Relaxed crystal structures

Cu2MgSnSe4 (I-4), relaxed in HSE06:
{"group": "I-4", "cell": {"a": 5.78, "c": 11.641}, "sites": [["Cu", "2a", 0, 0, 0], ["Cu", "2c", 0, 0.5, 0.25], ["Mg", "2b", 0, 0, 0.5], ["Sn", "2d", 0, 0.5, 0.75], ["Se", "8g", 0.2333, 0.2477, 0.1248]]}

Cu2MgSnSe4 (I-42m), relaxed in HSE06:
{"group": "I-42m", "cell": {"a": 5.828, "c": 11.447}, "sites": [["Mg", "2a", 0, 0, 0], ["Sn", "2b", 0, 0, 0.5], ["Cu", "4d", 0, 0.5, 0.25], ["Se", "8i", 0.2525, 0.2525, 0.1347]]}

Cu2MgIn2S5 (Cm), relaxed in HSE06:
{"group": "Cm", "cell": {"a": 20.568, "b": 3.973, "c": 5.539, "beta": 105.55}, "sites": [["Cu", "2a", 0, 0, 0], ["Cu", "2a", 0.1962, 0, 0.202], ["Mg", "2a", 0.4043, 0, 0.4146], ["In", "2a", 0.5965, 0, 0.6078], ["In", "2a", 0.7978, 0, 0.8171], ["S", "2a", 0.0989, 0, 0.3405], ["S", "2a", 0.2963, 0, 0.5412], ["S", "2a", 0.499, 0, 0.78], ["S", "2a", 0.698, 0, 0.9797], ["S", "2a", 0.9026, 0, 0.157]]}

Cu2MgIn2S5 (C2), relaxed in HSE06:
{"group": "C2", "cell": {"a": 12.444, "b": 5.58, "c": 8.8, "beta": 134.42}, "sites": [["Mg", "2a", 0, 0, 0], ["Cu", "4c", 0.3943, 0.018, 0.1942], ["In", "4c", 0.7999, 0.016, 0.3894], ["S", "2b", 0, 0.7408, 0.5], ["S", "4c", 0.908, 0.2693, 0.705], ["S", "4c", 0.2979, 0.2668, 0.9102]]}
